Relaxed surfaces of Na4TiO4 (Cmcm)

Miller indices refer to the conventional cell with roughly a = 8.9 Å, b = 8.4 Å, c = 6.9 Å. A slab's termination, or an adsorbate's site, needn't be the most stable one. Unless it was free, the lattice is the bulk crystal's, which may come from another functional.

A (110) slab (16 Na, 16 O and 4 Ti atoms), relaxed in r2SCAN:
36
Lattice="6.1345 0 0 0 6.6632 0 0 0 25.4268" pbc="T T F"
Na 4.957 0.042 7.674
Na 4.957 3.29 7.674
Na 2.238 4.997 7.684
O 0.979 0.152 8.095
O 0.979 3.18 8.095
O 3.631 1.666 8.266
Ti 1.852 1.666 8.677
O 4.166 4.997 8.84
Na 0.499 4.997 9.576
Na 5.33 1.666 9.936
O 1.553 1.666 10.48
Ti 3.929 4.997 10.661
O 4.814 3.521 11.303
O 2.214 4.997 11.288
O 4.814 6.474 11.303
Na 3.4 1.666 11.722
Na 0.889 0.052 11.823
Na 0.889 3.279 11.823
Na 4.817 3.384 13.604
Na 4.817 6.611 13.604
Na 2.306 4.997 13.704
O 0.892 0.189 14.124
O 3.492 1.666 14.139
O 0.892 3.143 14.124
Ti 1.777 1.666 14.765
O 4.153 4.997 14.947
Na 0.376 4.997 15.49
Na 5.207 1.666 15.851
O 1.54 1.666 16.586
Ti 3.854 4.997 16.75
O 2.075 4.997 17.161
O 4.727 3.484 17.332
O 4.727 6.511 17.332
Na 3.468 1.666 17.743
Na 0.749 3.374 17.753
Na 0.749 6.621 17.753

A (111) slab (24 Na, 24 O and 6 Ti atoms), relaxed in r2SCAN with the first 18 atoms held:
54
Lattice="6.1345 0 0 0.1071 9.0564 0 0 0 27.3234" pbc="T T F"
Na 3.339 2.536 11.923
O 4.474 6.996 11.997
Na 5.011 0.072 12.14
Na 0.783 6.749 12.266
O 1.139 0.007 12.447
O 4.781 4.176 12.837
Na 0.909 3.876 12.927
Ti 4.038 5.796 13.301
O 2.259 5.522 13.598
O 3.661 0.877 13.725
Ti 1.882 0.603 14.023
Na 5.011 2.523 14.397
O 1.139 2.223 14.486
O 4.781 6.392 14.877
Na 5.244 8.707 15.058
Na 0.909 6.327 15.183
O 1.553 8.46 15.326
Na 2.581 3.863 15.401
O 4.905 1.694 7.51
Na 4.874 3.892 7.506
Na 1.035 2.148 7.562
O 0.891 4.332 8.062
Na 3.092 6.852 8.064
Na 0.657 8.204 8.531
O 2.179 0.638 8.774
Ti 4.04 0.804 8.805
O 4.663 8.122 8.773
O 3.668 4.858 9.084
Ti 1.878 4.751 9.506
O 1.378 6.491 9.926
Na 5.164 6.353 9.973
O 4.63 1.464 10.42
Na 5.211 3.658 10.444
Na 0.885 1.395 10.559
O 1.458 3.55 10.816
Na 2.797 8.068 10.891
Na 3.23 7.388 16.433
O 4.462 2.849 16.507
Na 5.035 5.005 16.765
Na 0.709 2.742 16.88
O 1.29 4.936 16.903
Na 0.757 0.046 17.351
O 4.65 8.964 17.398
Ti 4.042 1.649 17.817
O 2.252 1.542 18.24
Ti 1.88 5.595 18.518
O 3.741 5.761 18.549
O 1.365 7.334 18.551
Na 5.37 7.252 18.793
O 5.029 2.067 19.261
Na 2.935 8.604 19.259
Na 1.046 2.507 19.817
Na 4.885 4.251 19.762
O 1.015 4.705 19.813

A (221) slab (32 Na, 32 O and 8 Ti atoms), relaxed in r2SCAN:
72
Lattice="6.1345 0 0 0.1071 14.6702 0 0 0 28.634" pbc="T T F"
Na 2.694 1.998 7.89
Na 5.128 3.045 8.348
O 4.374 0.997 8.728
O 1.039 2.91 8.834
O 3.628 4.215 9.45
Na 0.506 0.674 9.45
Na 4.938 5.977 9.701
Ti 1.871 4.078 9.985
O 0.961 5.666 10.056
Ti 4.069 0.271 10.386
Na 2.25 7.495 10.429
O 5.301 13.545 10.458
Na 1.188 12.629 10.618
O 2.413 14.513 10.781
Na 5.292 3.594 11.137
Na 4.981 9.101 11.229
O 4.177 7.044 11.474
O 1.033 8.97 11.546
O 4.772 1.439 11.636
O 1.598 3.306 11.603
Na 0.926 1.208 12.072
Na 0.467 6.756 12.151
Na 4.892 12.176 12.212
O 3.634 10.319 12.414
Ti 1.861 10.109 12.739
O 1.003 11.735 12.652
Na 3.4 2.836 12.829
O 4.795 4.738 13.148
Na 2.444 13.56 13.081
Ti 3.901 6.347 13.156
Na 0.866 4.248 13.46
Na 4.868 0.47 13.725
O 2.167 6.069 13.656
Na 5.302 9.835 13.971
O 4.321 13.096 14.224
O 0.974 0.458 14.267
O 4.732 7.443 14.367
O 1.492 9.475 14.411
Na 0.511 12.736 14.663
Na 0.837 7.431 14.909
O 3.539 1.832 14.978
Na 4.839 3.654 15.174
Ti 1.805 1.554 15.478
O 0.911 3.163 15.486
Na 3.369 9.011 15.553
Na 2.306 5.065 15.805
Ti 3.952 12.463 15.895
O 4.81 10.837 15.982
O 2.179 12.252 16.22
Na 0.921 10.395 16.422
Na 5.238 1.145 16.483
Na 4.78 6.693 16.562
O 4.108 4.595 17.031
O 0.934 6.462 16.998
O 4.781 13.602 17.088
O 1.529 0.857 17.16
Na 0.833 13.47 17.405
Na 0.414 4.307 17.497
O 3.4 8.058 17.853
Na 4.625 9.943 18.016
Na 3.456 0.406 18.205
Ti 1.637 7.63 18.248
O 0.513 9.026 18.176
O 4.745 2.235 18.578
Ti 3.835 3.823 18.649
Na 0.768 1.924 18.933
O 2.078 3.686 19.184
Na 5.2 7.228 19.184
O 4.667 4.991 19.8
O 1.332 6.904 19.906
Na 0.578 4.856 20.286
Na 3.012 5.903 20.745
